Relaxed structures from a DFT study of these cases:
- the etch step (*Ge)SiF3 + F2(g) → *GeF + SiF4(g) (F2 breaking the last Si-Ge back bond; once the site has reacted with 2 F2; Ge in place of two of the site's Si neighbours) on Si(100)-(2×1), with one F on each dimer atom
- the etch step F2(g) → F (on a further Si and a further Si) + F (on a further Si), with the surface's Si-Si parted (the first reaction of F2 near the Si-Ge back bond of (*Ge)SiF3; once the site has reacted with 2 F2; Ge in place of two of the site's Si neighbours) on Si(100)-(2×1), with one F on each dimer atom

They can include metastable forms and reference structures, such as a clean host or a free molecule. Learned potentials proposed many of the starting structures, and made any amorphous part.

A slab (F8Ge2H16Si54), relaxed in r2SCAN+rVV10 with the first 32 atoms held:
80
Lattice="10.8715 0 0 0 10.8715 0 0 0 22.5" pbc="T T F"
H 0.806 0.806 6.004
H 6.24 0.804 6
H 1.912 1.912 6.004
H 7.35 1.914 6
H 3.523 3.523 6.004
H 8.957 3.522 6
H 4.63 4.63 6.004
H 10.068 4.632 6
H 0.804 6.24 6
H 6.241 6.241 6.004
H 1.914 7.35 6
H 7.348 7.348 6.004
H 3.522 8.957 6
H 8.959 8.959 6.004
H 4.632 10.068 6
H 10.066 10.066 6.004
Si 0 0 6.927
Si 5.436 0 6.927
Si 2.718 2.718 6.927
Si 8.154 2.718 6.927
Si 0 5.436 6.927
Si 5.436 5.436 6.927
Si 2.718 8.154 6.927
Si 8.154 8.154 6.927
Si 4.077 1.359 8.286
Si 9.513 1.359 8.286
Si 1.359 4.077 8.286
Si 6.795 4.077 8.286
Si 4.077 6.795 8.286
Si 9.513 6.795 8.286
Si 1.359 9.513 8.286
Si 6.795 9.513 8.286
Si 8.133 0.021 9.643
Si 5.456 2.698 9.644
Si 10.853 2.738 9.644
Si 8.173 5.417 9.642
Si 2.7 5.453 9.644
Si 0.018 8.136 9.64
Si 5.416 8.172 9.644
Si 2.737 10.853 9.642
Si 1.361 1.36 10.932
Si 4.079 4.075 10.935
Si 6.794 6.792 10.932
Si 9.512 9.513 10.93
Si 6.795 1.359 11.072
Si 9.511 4.077 11.067
Si 1.357 6.796 11.062
Si 4.076 9.514 11.067
Si 10.869 0.003 12.257
Si 2.726 2.71 12.259
Si 5.444 5.427 12.259
Si 8.15 8.156 12.257
Si 10.86 5.451 12.449
Si 2.702 8.165 12.449
Si 8.156 2.719 12.463
Si 5.434 10.869 12.463
Si 9.562 1.298 13.729
Si 4.022 1.409 13.731
Si 6.745 4.132 13.731
Si 9.456 6.856 13.723
Si 6.856 9.463 13.729
Si 1.298 9.569 13.723
Ge 1.398 4.025 13.769
Ge 4.128 6.756 13.768
Si 2.219 0.487 14.937
Si 4.953 3.2 14.943
Si 7.666 5.935 14.937
Si 10.367 8.658 14.93
Si 8.656 10.369 14.931
Si 0.486 2.173 14.96
Si 3.245 4.909 14.987
Si 5.98 7.668 14.96
F 2.62 0.084 16.434
F 5.364 2.79 16.436
F 8.069 5.534 16.435
F 10.761 8.264 16.432
F 8.266 10.76 16.435
F 0.097 2.548 16.467
F 2.871 5.283 16.496
F 5.604 8.057 16.466

A slab (F10Ge2H16Si54), relaxed in r2SCAN+rVV10 with the first 32 atoms held:
82
Lattice="10.8715 0 0 0 10.8715 0 0 0 22.5" pbc="T T F"
H 0.806 0.806 6.004
H 6.24 0.804 6
H 1.912 1.912 6.004
H 7.35 1.914 6
H 3.523 3.523 6.004
H 8.957 3.522 6
H 4.63 4.63 6.004
H 10.068 4.632 6
H 0.804 6.24 6
H 6.241 6.241 6.004
H 1.914 7.35 6
H 7.348 7.348 6.004
H 3.522 8.957 6
H 8.959 8.959 6.004
H 4.632 10.068 6
H 10.066 10.066 6.004
Si 0 0 6.927
Si 5.436 0 6.927
Si 2.718 2.718 6.927
Si 8.154 2.718 6.927
Si 0 5.436 6.927
Si 5.436 5.436 6.927
Si 2.718 8.154 6.927
Si 8.154 8.154 6.927
Si 4.077 1.359 8.286
Si 9.513 1.359 8.286
Si 1.359 4.077 8.286
Si 6.795 4.077 8.286
Si 4.077 6.795 8.286
Si 9.513 6.795 8.286
Si 1.359 9.513 8.286
Si 6.795 9.513 8.286
Si 8.136 0.018 9.646
Si 5.46 2.694 9.644
Si 10.866 2.732 9.64
Si 8.158 5.424 9.64
Si 2.697 5.457 9.645
Si 0.018 8.136 9.645
Si 5.421 8.159 9.641
Si 2.73 10.867 9.64
Si 4.079 4.074 10.928
Si 9.513 9.513 10.939
Si 1.375 1.377 10.962
Si 9.514 4.08 11.029
Si 6.776 6.778 10.962
Si 4.074 9.512 11.029
Si 6.797 1.356 11.075
Si 1.358 6.796 11.07
Si 0.004 0.009 12.266
Si 2.757 2.738 12.295
Si 5.415 5.397 12.295
Si 8.145 8.15 12.266
Si 8.186 2.729 12.434
Si 10.837 5.438 12.429
Si 2.716 8.188 12.43
Si 5.425 10.84 12.435
Si 9.559 1.299 13.731
Si 4.015 1.362 13.718
Si 6.792 4.139 13.717
Si 9.463 6.858 13.726
Si 6.854 9.467 13.731
Si 1.296 9.563 13.726
Ge 1.365 4.01 13.767
Ge 4.144 6.788 13.767
Si 10.352 8.673 14.925
Si 8.658 10.367 14.924
Si 2.212 0.47 14.953
Si 0.475 2.159 14.979
Si 5.553 2.601 14.982
Si 7.684 5.942 14.953
Si 5.995 7.679 14.979
Si 2.563 5.59 15.066
F 6.619 1.535 15.519
F 1.466 6.688 15.458
F 4.913 3.243 16.28
F 2.633 0.072 16.445
F 8.082 5.52 16.445
F 0.091 2.551 16.481
F 3.094 5.059 16.454
F 5.603 8.062 16.482
F 10.63 8.395 16.475
F 8.369 10.657 16.469

A slab (F12Ge2H16Si54), relaxed in r2SCAN+rVV10 with the first 32 atoms held:
84
Lattice="10.8715 0 0 0 10.8715 0 0 0 22.5" pbc="T T F"
H 0.806 0.806 6.004
H 6.24 0.804 6
H 1.912 1.912 6.004
H 7.35 1.914 6
H 3.523 3.523 6.004
H 8.957 3.522 6
H 4.63 4.63 6.004
H 10.068 4.632 6
H 0.804 6.24 6
H 6.241 6.241 6.004
H 1.914 7.35 6
H 7.348 7.348 6.004
H 3.522 8.957 6
H 8.959 8.959 6.004
H 4.632 10.068 6
H 10.066 10.066 6.004
Si 0 0 6.927
Si 5.436 0 6.927
Si 2.718 2.718 6.927
Si 8.154 2.718 6.927
Si 0 5.436 6.927
Si 5.436 5.436 6.927
Si 2.718 8.154 6.927
Si 8.154 8.154 6.927
Si 4.077 1.359 8.286
Si 9.513 1.359 8.286
Si 1.359 4.077 8.286
Si 6.795 4.077 8.286
Si 4.077 6.795 8.286
Si 9.513 6.795 8.286
Si 1.359 9.513 8.286
Si 6.795 9.513 8.286
Si 8.132 0.025 9.65
Si 5.46 2.698 9.648
Si 10.87 2.725 9.64
Si 8.136 5.43 9.623
Si 2.703 5.453 9.646
Si 0.023 8.139 9.636
Si 5.422 8.156 9.647
Si 2.74 10.861 9.653
Si 4.103 4.096 10.943
Si 9.527 9.521 10.925
Si 1.398 1.394 10.977
Si 9.453 4.045 10.983
Si 6.773 6.772 10.973
Si 6.786 1.36 11.087
Si 1.361 6.798 11.057
Si 4.077 9.493 11.054
Si 8.155 8.163 12.241
Si 0.028 0.004 12.257
Si 2.797 2.767 12.328
Si 5.43 5.4 12.344
Si 10.739 5.462 12.313
Si 8.166 2.725 12.467
Si 2.724 8.15 12.459
Si 5.418 10.85 12.452
Ge 1.146 3.962 13.615
Si 9.575 1.272 13.721
Si 9.447 6.848 13.695
Si 6.906 9.497 13.704
Si 1.325 9.562 13.718
Si 4.034 1.383 13.778
Si 6.787 4.139 13.794
Ge 4.168 6.801 13.813
F 1.683 5.433 14.678
Si 10.414 8.61 14.897
Si 8.724 10.32 14.927
Si 2.218 0.471 14.973
Si 0.46 2.137 15.001
Si 7.685 5.976 14.977
Si 6.038 7.742 14.95
Si 5.656 2.501 15.068
F 6.802 1.38 15.222
F 3.218 3.919 15.578
Si 3.404 5.521 15.671
F 4.865 5.487 16.368
F 5.639 8.214 16.425
F 10.803 8.201 16.392
F 2.614 0.066 16.468
F 0.073 2.581 16.482
F 8.131 5.59 16.461
F 8.441 10.609 16.473
F 5.312 2.808 16.575
F 2.55 6.196 16.806

A slab (F12Ge2H16Si54), relaxed in r2SCAN+rVV10 with the first 32 atoms held:
84
Lattice="10.8715 0 0 0 10.8715 0 0 0 22.5" pbc="T T F"
H 0.806 0.806 6.004
H 6.24 0.804 6
H 1.912 1.912 6.004
H 7.35 1.914 6
H 3.523 3.523 6.004
H 8.957 3.522 6
H 4.63 4.63 6.004
H 10.068 4.632 6
H 0.804 6.24 6
H 6.241 6.241 6.004
H 1.914 7.35 6
H 7.348 7.348 6.004
H 3.522 8.957 6
H 8.959 8.959 6.004
H 4.632 10.068 6
H 10.066 10.066 6.004
Si 0 0 6.927
Si 5.436 0 6.927
Si 2.718 2.718 6.927
Si 8.154 2.718 6.927
Si 0 5.436 6.927
Si 5.436 5.436 6.927
Si 2.718 8.154 6.927
Si 8.154 8.154 6.927
Si 4.077 1.359 8.286
Si 9.513 1.359 8.286
Si 1.359 4.077 8.286
Si 6.795 4.077 8.286
Si 4.077 6.795 8.286
Si 9.513 6.795 8.286
Si 1.359 9.513 8.286
Si 6.795 9.513 8.286
Si 8.133 0.022 9.648
Si 5.46 2.701 9.644
Si 10.859 2.736 9.638
Si 2.698 5.457 9.645
Si 0.02 8.138 9.643
Si 5.424 8.155 9.646
Si 2.74 10.848 9.616
Si 8.153 5.428 9.662
Si 1.345 1.317 10.906
Si 4.067 4.067 10.932
Si 9.499 9.5 10.936
Si 6.738 6.759 10.997
Si 4.094 9.534 11.024
Si 6.804 1.376 11.078
Si 9.538 4.094 11.057
Si 1.388 6.825 11.068
Si 2.746 2.641 12.203
Si 8.136 8.142 12.267
Si 10.86 10.864 12.266
Si 5.352 5.387 12.355
Si 2.735 8.232 12.426
Si 5.435 10.866 12.445
Si 8.178 2.755 12.45
Si 0.005 5.492 12.451
Ge 1.318 3.862 13.645
Si 9.557 1.309 13.72
Si 4.002 1.374 13.724
Si 6.772 4.148 13.748
Si 9.465 6.872 13.738
Si 6.892 9.51 13.721
Si 1.3 9.574 13.733
Ge 4.142 6.874 13.799
F 2.71 4.454 14.687
Si 10.363 8.679 14.935
Si 8.68 10.389 14.932
Si 2.218 0.466 14.978
Si 0.46 2.12 15.007
Si 5.478 2.662 15.019
Si 7.682 5.962 14.956
Si 6.041 7.738 14.956
F 1.195 6.222 15.463
F 6.509 1.593 15.618
Si 2.757 6.485 15.678
F 2.722 8.002 16.182
F 4.796 3.36 16.263
F 2.653 0.094 16.467
F 0.068 2.577 16.485
F 8.067 5.554 16.454
F 5.662 8.092 16.469
F 10.667 8.368 16.472
F 8.372 10.703 16.468
F 3.294 5.663 16.898

A slab (F10Ge2H16Si53), relaxed in r2SCAN+rVV10 with the first 32 atoms held:
81
Lattice="10.8715 0 0 0 10.8715 0 0 0 22.5" pbc="T T F"
H 0.806 0.806 6.004
H 6.24 0.804 6
H 1.912 1.912 6.004
H 7.35 1.914 6
H 3.523 3.523 6.004
H 8.958 3.522 6
H 4.63 4.63 6.004
H 10.068 4.632 6
H 0.804 6.24 6
H 6.241 6.241 6.004
H 7.348 7.348 6.004
H 1.914 7.35 6
H 3.522 8.958 6
H 8.959 8.959 6.004
H 4.632 10.068 6
H 10.066 10.066 6.004
Si 0 0 6.927
Si 5.436 0 6.927
Si 2.718 2.718 6.927
Si 8.154 2.718 6.927
Si 0 5.436 6.927
Si 5.436 5.436 6.927
Si 2.718 8.154 6.927
Si 8.154 8.154 6.927
Si 4.077 1.359 8.286
Si 9.513 1.359 8.286
Si 1.359 4.077 8.286
Si 6.795 4.077 8.286
Si 4.077 6.795 8.286
Si 9.513 6.795 8.286
Si 1.359 9.513 8.286
Si 6.795 9.513 8.286
Si 8.131 0.022 9.649
Si 0.003 2.722 9.645
Si 8.179 5.412 9.604
Si 2.701 5.452 9.643
Si 0.015 8.137 9.64
Si 5.415 8.171 9.637
Si 2.726 0.004 9.674
Si 5.45 2.694 9.651
Si 4.091 4.095 10.944
Si 6.851 6.818 10.884
Si 9.529 9.531 10.935
Si 1.401 1.432 11.021
Si 9.474 4.039 11.005
Si 6.772 1.342 11.084
Si 1.334 6.769 11.055
Si 4.058 9.484 11.07
Si 5.542 5.426 12.18
Si 0.022 0.01 12.271
Si 8.151 8.18 12.257
Si 2.761 2.845 12.397
Si 10.76 5.434 12.372
Si 8.161 2.7 12.45
Si 2.669 8.126 12.459
Si 5.39 10.848 12.47
Si 9.512 1.228 13.728
Si 6.778 4.144 13.709
Ge 4.261 6.761 13.657
Si 9.436 6.847 13.7
Si 6.819 9.438 13.736
Si 1.292 9.546 13.74
Si 3.994 1.395 13.765
Ge 1.128 4.005 13.818
F 3.658 5.297 14.475
Si 10.362 8.615 14.921
Si 8.634 10.3 14.942
Si 2.193 0.456 14.976
Si 0.389 2.071 15.019
Si 5.476 2.7 15.029
Si 7.69 5.92 14.96
Si 6.002 7.646 15.016
F 1.315 5.158 15.144
F 6.546 1.678 15.646
F 4.78 3.403 16.264
F 8.122 5.485 16.436
F 10.738 8.23 16.426
F 2.617 0.053 16.465
F 10.867 2.438 16.521
F 5.597 8.056 16.505
F 8.33 10.63 16.475

A slab (F10Ge2H16Si53), relaxed in r2SCAN+rVV10 with the first 32 atoms held:
81
Lattice="10.8715 0 0 0 10.8715 0 0 0 22.5" pbc="T T F"
H 0.806 0.806 6.004
H 6.24 0.804 6
H 1.912 1.912 6.004
H 7.35 1.914 6
H 3.523 3.523 6.004
H 8.958 3.522 6
H 4.63 4.63 6.004
H 10.068 4.632 6
H 0.804 6.24 6
H 6.241 6.241 6.004
H 7.348 7.348 6.004
H 1.914 7.35 6
H 3.522 8.958 6
H 8.959 8.959 6.004
H 4.632 10.068 6
H 10.066 10.066 6.004
Si 0 0 6.927
Si 5.436 0 6.927
Si 2.718 2.718 6.927
Si 8.154 2.718 6.927
Si 0 5.436 6.927
Si 5.436 5.436 6.927
Si 2.718 8.154 6.927
Si 8.154 8.154 6.927
Si 4.077 1.359 8.286
Si 9.513 1.359 8.286
Si 1.359 4.077 8.286
Si 6.795 4.077 8.286
Si 4.077 6.795 8.286
Si 9.513 6.795 8.286
Si 1.359 9.513 8.286
Si 6.795 9.513 8.286
Si 8.132 0.023 9.649
Si 10.854 2.739 9.637
Si 2.702 5.453 9.643
Si 0.017 8.139 9.64
Si 5.432 8.151 9.645
Si 2.742 10.848 9.604
Si 5.46 2.704 9.651
Si 8.15 5.428 9.674
Si 1.336 1.303 10.885
Si 4.059 4.062 10.944
Si 9.494 9.496 10.936
Si 6.722 6.753 11.021
Si 4.115 9.552 11.004
Si 6.812 1.382 11.085
Si 9.542 4.096 11.072
Si 1.385 6.82 11.055
Si 2.728 2.612 12.182
Si 10.846 0.003 12.258
Si 8.144 8.131 12.272
Si 5.309 5.392 12.397
Si 2.72 8.267 12.371
Si 8.177 2.764 12.47
Si 0.03 5.485 12.462
Si 5.453 10.864 12.451
Si 9.584 1.333 13.737
Si 4.009 1.375 13.711
Ge 1.392 3.89 13.661
Si 9.48 6.861 13.742
Si 6.924 9.512 13.729
Si 1.307 9.588 13.701
Si 6.758 4.16 13.766
Ge 4.147 7.025 13.816
F 2.855 4.482 14.489
Si 10.41 8.663 14.922
Si 8.724 10.389 14.943
Si 2.232 0.463 14.96
Si 0.505 2.149 15.017
Si 5.456 2.676 15.03
Si 7.697 5.961 14.977
Si 6.081 7.763 15.02
F 2.988 6.832 15.134
F 6.48 1.605 15.641
F 4.758 3.368 16.269
F 2.667 0.031 16.437
F 10.796 8.287 16.427
F 0.097 2.555 16.506
F 8.099 5.537 16.466
F 5.711 8.158 16.521
F 8.396 10.694 16.477

A slab (F12Ge2H16Si54), relaxed in r2SCAN+rVV10 with the first 32 atoms held:
84
Lattice="10.8715 0 0 0 10.8715 0 0 0 27.5" pbc="T T F"
H 0.806 0.806 6.004
H 6.24 0.804 6
H 1.912 1.912 6.004
H 7.35 1.914 6
H 3.523 3.523 6.004
H 8.957 3.522 6
H 4.63 4.63 6.004
H 10.068 4.632 6
H 0.804 6.24 6
H 6.241 6.241 6.004
H 1.914 7.35 6
H 7.348 7.348 6.004
H 3.522 8.957 6
H 8.959 8.959 6.004
H 4.632 10.068 6
H 10.066 10.066 6.004
Si 0 0 6.927
Si 5.436 0 6.927
Si 2.718 2.718 6.927
Si 8.154 2.718 6.927
Si 0 5.436 6.927
Si 5.436 5.436 6.927
Si 2.718 8.154 6.927
Si 8.154 8.154 6.927
Si 4.077 1.359 8.286
Si 9.513 1.359 8.286
Si 1.359 4.077 8.286
Si 6.795 4.077 8.286
Si 4.077 6.795 8.286
Si 9.513 6.795 8.286
Si 1.359 9.513 8.286
Si 6.795 9.513 8.286
Si 8.133 0.022 9.648
Si 5.46 2.701 9.644
Si 10.859 2.736 9.638
Si 2.698 5.457 9.645
Si 0.02 8.138 9.643
Si 5.424 8.155 9.646
Si 2.74 10.848 9.616
Si 8.153 5.428 9.662
Si 1.345 1.317 10.906
Si 4.067 4.067 10.932
Si 9.499 9.5 10.936
Si 6.738 6.759 10.997
Si 4.094 9.534 11.024
Si 6.804 1.376 11.078
Si 9.538 4.094 11.057
Si 1.388 6.825 11.068
Si 2.746 2.641 12.203
Si 8.136 8.142 12.267
Si 10.86 10.864 12.266
Si 5.352 5.387 12.355
Si 2.735 8.232 12.426
Si 5.435 10.866 12.445
Si 8.178 2.755 12.45
Si 0.005 5.492 12.451
Ge 1.318 3.862 13.645
Si 9.557 1.309 13.72
Si 4.002 1.374 13.724
Si 6.772 4.148 13.748
Si 9.465 6.872 13.738
Si 6.892 9.51 13.721
Si 1.3 9.574 13.733
Ge 4.142 6.874 13.799
F 2.71 4.454 14.687
Si 10.363 8.679 14.935
Si 8.68 10.389 14.932
Si 2.218 0.466 14.978
Si 0.46 2.12 15.007
Si 5.478 2.662 15.019
Si 7.682 5.962 14.956
Si 6.041 7.737 14.956
F 1.195 6.222 15.463
F 6.509 1.593 15.618
Si 2.757 6.485 15.678
F 2.721 8.002 16.181
F 4.796 3.36 16.263
F 2.653 0.094 16.467
F 0.068 2.577 16.485
F 8.067 5.554 16.454
F 5.662 8.092 16.469
F 10.667 8.368 16.472
F 8.372 10.703 16.468
F 3.294 5.663 16.898

A slab (F14Ge2H16Si54), relaxed in r2SCAN+rVV10 with the first 32 atoms held:
86
Lattice="10.8715 0 0 0 10.8715 0 0 0 27.5" pbc="T T F"
H 0.806 0.806 6.004
H 6.24 0.804 6
H 1.912 1.912 6.004
H 7.35 1.914 6
H 3.523 3.523 6.004
H 8.957 3.522 6
H 4.63 4.63 6.004
H 10.068 4.632 6
H 0.804 6.24 6
H 6.241 6.241 6.004
H 1.914 7.35 6
H 7.348 7.348 6.004
H 3.522 8.957 6
H 8.959 8.959 6.004
H 4.632 10.068 6
H 10.066 10.066 6.004
Si 0 0 6.927
Si 5.436 0 6.927
Si 2.718 2.718 6.927
Si 8.154 2.718 6.927
Si 0 5.436 6.927
Si 5.436 5.436 6.927
Si 2.718 8.154 6.927
Si 8.154 8.154 6.927
Si 4.077 1.359 8.286
Si 9.513 1.359 8.286
Si 1.359 4.077 8.286
Si 6.795 4.077 8.286
Si 4.077 6.795 8.286
Si 9.513 6.795 8.286
Si 1.359 9.513 8.286
Si 6.795 9.513 8.286
Si 8.134 0.021 9.649
Si 5.459 2.701 9.644
Si 10.859 2.736 9.638
Si 2.697 5.457 9.645
Si 0.02 8.137 9.644
Si 5.425 8.155 9.646
Si 2.74 10.849 9.616
Si 8.154 5.428 9.661
Si 1.345 1.317 10.907
Si 4.063 4.065 10.932
Si 9.499 9.498 10.937
Si 6.74 6.759 10.996
Si 4.094 9.536 11.023
Si 6.805 1.377 11.077
Si 9.539 4.095 11.057
Si 1.387 6.824 11.069
Si 2.742 2.643 12.207
Si 5.354 5.386 12.349
Si 8.137 8.14 12.269
Si 10.86 10.862 12.265
Si 8.18 2.754 12.45
Si 2.735 8.233 12.423
Si 5.436 10.869 12.443
Si 0.003 5.491 12.454
Si 9.562 1.31 13.72
Si 4.003 1.375 13.723
Ge 1.317 3.865 13.654
Si 6.771 4.148 13.744
Si 9.465 6.871 13.745
Si 6.897 9.518 13.719
Si 1.301 9.573 13.733
Ge 4.152 6.879 13.788
F 2.714 4.462 14.686
Si 6.042 7.747 14.948
Si 10.366 8.678 14.94
Si 8.685 10.392 14.934
Si 2.222 0.463 14.976
Si 0.465 2.115 15.012
Si 5.478 2.664 15.019
Si 7.672 5.966 14.95
F 1.209 6.257 15.402
F 6.509 1.596 15.619
Si 2.767 6.495 15.663
F 2.734 8.008 16.177
F 4.796 3.364 16.262
F 2.657 0.09 16.465
F 0.068 2.546 16.496
F 8.017 5.559 16.461
F 5.66 8.093 16.463
F 10.672 8.365 16.476
F 8.372 10.706 16.468
F 3.288 5.667 16.887
F 10.292 5.274 17.465
F 0.728 5.105 17.937

A slab (F14Ge2H16Si54), relaxed in r2SCAN+rVV10 with the first 32 atoms held:
86
Lattice="10.8715 0 0 0 10.8715 0 0 0 27.5" pbc="T T F"
H 0.806 0.806 6.004
H 6.24 0.804 6
H 1.912 1.912 6.004
H 7.35 1.914 6
H 3.523 3.523 6.004
H 8.957 3.522 6
H 4.63 4.63 6.004
H 10.068 4.632 6
H 0.804 6.24 6
H 6.241 6.241 6.004
H 1.914 7.35 6
H 7.348 7.348 6.004
H 3.522 8.957 6
H 8.959 8.959 6.004
H 4.632 10.068 6
H 10.066 10.066 6.004
Si 0 0 6.927
Si 5.436 0 6.927
Si 2.718 2.718 6.927
Si 8.154 2.718 6.927
Si 0 5.436 6.927
Si 5.436 5.436 6.927
Si 2.718 8.154 6.927
Si 8.154 8.154 6.927
Si 4.077 1.359 8.286
Si 9.513 1.359 8.286
Si 1.359 4.077 8.286
Si 6.795 4.077 8.286
Si 4.077 6.795 8.286
Si 9.513 6.795 8.286
Si 1.359 9.513 8.286
Si 6.795 9.513 8.286
Si 8.133 0.021 9.648
Si 5.458 2.702 9.645
Si 10.859 2.737 9.637
Si 2.699 5.456 9.645
Si 0.021 8.136 9.644
Si 5.424 8.156 9.646
Si 2.74 10.848 9.616
Si 8.153 5.429 9.661
Si 1.346 1.319 10.904
Si 4.064 4.066 10.936
Si 9.499 9.497 10.933
Si 6.738 6.759 10.997
Si 4.094 9.535 11.024
Si 6.804 1.376 11.077
Si 9.538 4.096 11.055
Si 1.389 6.822 11.07
Si 2.739 2.643 12.209
Si 8.135 8.143 12.267
Si 10.861 10.863 12.259
Si 8.178 2.757 12.447
Si 5.355 5.386 12.357
Si 2.74 8.228 12.426
Si 5.434 10.868 12.444
Si 0.002 5.491 12.452
Si 9.559 1.309 13.711
Si 4.003 1.377 13.724
Ge 1.311 3.864 13.655
Si 9.466 6.876 13.739
Si 6.893 9.514 13.721
Si 1.302 9.575 13.725
Si 6.776 4.149 13.75
Ge 4.154 6.877 13.803
F 2.702 4.463 14.687
Si 10.364 8.688 14.93
Si 8.681 10.395 14.927
Si 2.222 0.46 14.972
Si 0.46 2.106 15.005
Si 5.477 2.668 15.021
Si 7.69 5.963 14.959
Si 6.05 7.74 14.959
F 1.198 6.281 15.379
F 6.501 1.599 15.631
Si 2.752 6.507 15.671
F 2.731 8.02 16.185
F 4.79 3.377 16.257
F 2.652 0.09 16.464
F 0.055 2.511 16.495
F 8.078 5.555 16.456
F 5.668 8.092 16.473
F 10.673 8.397 16.47
F 8.374 10.71 16.463
F 3.226 5.667 16.904
F 0.138 4.772 17.599
F 0.2 6.092 18.066

A slab (F14Ge2H16Si54), relaxed in r2SCAN+rVV10 with the first 32 atoms held:
86
Lattice="10.8715 0 0 0 10.8715 0 0 0 27.5" pbc="T T F"
H 0.806 0.806 6.004
H 6.24 0.804 6
H 1.912 1.912 6.004
H 7.35 1.914 6
H 3.523 3.523 6.004
H 8.957 3.522 6
H 4.63 4.63 6.004
H 10.068 4.632 6
H 0.804 6.24 6
H 6.241 6.241 6.004
H 1.914 7.35 6
H 7.348 7.348 6.004
H 3.522 8.957 6
H 8.959 8.959 6.004
H 4.632 10.068 6
H 10.066 10.066 6.004
Si 0 0 6.927
Si 5.436 0 6.927
Si 2.718 2.718 6.927
Si 8.154 2.718 6.927
Si 0 5.436 6.927
Si 5.436 5.436 6.927
Si 2.718 8.154 6.927
Si 8.154 8.154 6.927
Si 4.077 1.359 8.286
Si 9.513 1.359 8.286
Si 1.359 4.077 8.286
Si 6.795 4.077 8.286
Si 4.077 6.795 8.286
Si 9.513 6.795 8.286
Si 1.359 9.513 8.286
Si 6.795 9.513 8.286
Si 8.131 0.021 9.648
Si 5.46 2.7 9.644
Si 10.862 2.735 9.638
Si 2.698 5.455 9.645
Si 0.019 8.138 9.643
Si 5.424 8.158 9.645
Si 2.74 10.849 9.617
Si 8.154 5.428 9.661
Si 1.348 1.319 10.91
Si 4.064 4.061 10.933
Si 9.497 9.499 10.934
Si 6.739 6.763 10.993
Si 4.095 9.536 11.027
Si 6.8 1.373 11.079
Si 9.541 4.094 11.055
Si 1.389 6.826 11.066
Si 2.752 2.634 12.217
Si 5.35 5.392 12.344
Si 8.135 8.143 12.269
Si 10.855 10.865 12.262
Si 8.177 2.754 12.443
Si 0.008 5.493 12.449
Si 2.735 8.233 12.425
Si 5.432 10.866 12.454
Ge 1.32 3.864 13.646
Si 9.551 1.308 13.717
Si 6.772 4.155 13.728
Si 9.469 6.873 13.737
Si 6.89 9.509 13.728
Si 1.297 9.576 13.727
Si 4.004 1.368 13.75
Ge 4.14 6.871 13.795
F 2.711 4.447 14.698
Si 7.688 5.955 14.946
Si 6.044 7.724 14.949
Si 10.365 8.68 14.936
Si 8.679 10.389 14.936
Si 2.198 0.465 14.984
Si 0.45 2.125 15.003
Si 5.505 2.665 15.013
F 1.2 6.217 15.469
F 6.585 1.616 15.559
Si 2.764 6.473 15.678
F 2.735 7.99 16.182
F 4.853 3.355 16.278
F 8.065 5.541 16.444
F 2.568 0.077 16.485
F 0.056 2.58 16.48
F 5.672 8.051 16.474
F 10.674 8.367 16.471
F 8.376 10.7 16.473
F 3.307 5.651 16.897
F 5.28 10.411 17.232
F 5.014 0.828 17.715
